Relaxed structures from a DFT study of an adlayer of NO on Si-terminated TiSi(210) (axes b < c < a)

They can include metastable forms and reference structures, such as a clean host or a free molecule. Learned potentials proposed many of the starting structures, and made any amorphous part.

A slab (N13O13Si32Ti32), relaxed in rev-vdW-DF2 with the first 36 atoms held:
90
Lattice="10.9641 0 0 -4.5495 8.8918 0 0 0 25" pbc="T T F"
Si -0.157 1.901 6
Si 4.657 3.206 6
Si -2.432 6.347 6
Si 2.382 7.652 6
Ti 2.087 3.151 6.142
Ti 6.984 4.295 6.142
Ti -0.188 7.597 6.142
Ti 4.709 8.741 6.142
Ti 1.447 0.019 6.636
Ti 6.344 1.162 6.636
Ti -0.828 4.465 6.636
Ti 4.069 5.608 6.636
Si 3.774 1.107 6.778
Si 8.588 2.413 6.778
Si 1.499 5.553 6.778
Si 6.313 6.859 6.778
Si 8.401 0.67 8.426
Si 2.251 1.975 8.426
Si 6.126 5.116 8.426
Si -0.024 6.421 8.426
Ti -0.319 1.92 8.568
Ti 4.578 3.064 8.568
Ti -2.594 6.366 8.568
Ti 2.303 7.51 8.568
Ti 7.73 3.234 9.062
Ti 1.663 4.377 9.062
Ti 5.455 7.68 9.062
Ti -0.612 8.823 9.062
Si 6.182 1.181 9.204
Si -0.907 4.322 9.204
Si 3.907 5.627 9.204
Si -3.182 8.768 9.204
Si -0.155 0.744 10.852
Si 3.72 3.885 10.852
Si -2.43 5.19 10.852
Si 1.445 8.331 10.852
Ti 8.238 0.674 10.986
Ti 2.154 1.84 11.013
Ti 5.979 5.116 11.047
Ti -0.088 6.274 10.952
Ti -2.998 7.59 11.417
Ti 5.331 1.999 11.512
Ti -0.773 3.154 11.51
Ti 3.071 6.457 11.458
Si 1.495 4.409 11.603
Si -0.768 8.868 11.607
Si 7.639 3.073 11.696
Si 5.439 7.527 11.68
Si -1.103 7.082 13.113
Si 1.19 2.78 13.276
Si 3.952 8.488 13.274
Si 6.126 3.877 13.384
Ti -2.418 4.946 13.41
Ti -0.137 0.59 13.49
Ti 3.502 3.971 13.5
Ti 1.19 8.277 13.484
Ti 2.899 0.763 13.857
Ti 0.738 5.363 13.936
Si 3.346 6.384 14.076
Ti 7.631 1.83 14.249
Ti 5.938 6.483 14.337
Si -0.968 2.871 14.394
N -3.356 8.327 14.559
N 3.811 2.333 14.705
N -0.91 4.63 14.76
N 1.825 6.916 14.8
N -0.091 8.779 14.975
Si 5.269 1.474 15.194
O 0.293 0.256 15.342
N 3.273 4.606 15.254
Si -2.139 7.112 15.332
O 2.74 1.83 15.473
N 7.571 0.511 15.593
O -1.851 5.316 15.568
O 1.071 6.119 15.638
N 6.208 5.181 15.659
N 8.085 2.786 15.793
N 5.242 7.049 16.02
O -0.828 8.013 15.968
N -0.092 2.359 16.398
O 3.234 4.771 16.429
O 6.102 4.515 16.623
O 2.986 8.786 16.592
O 0.74 3.063 16.769
O 8.408 3.125 16.88
N -3.122 6.949 16.975
O 4.912 7.089 17.139
N 5.314 1.532 17.178
O -3.35 7.934 17.606
O 4.584 2.281 17.722
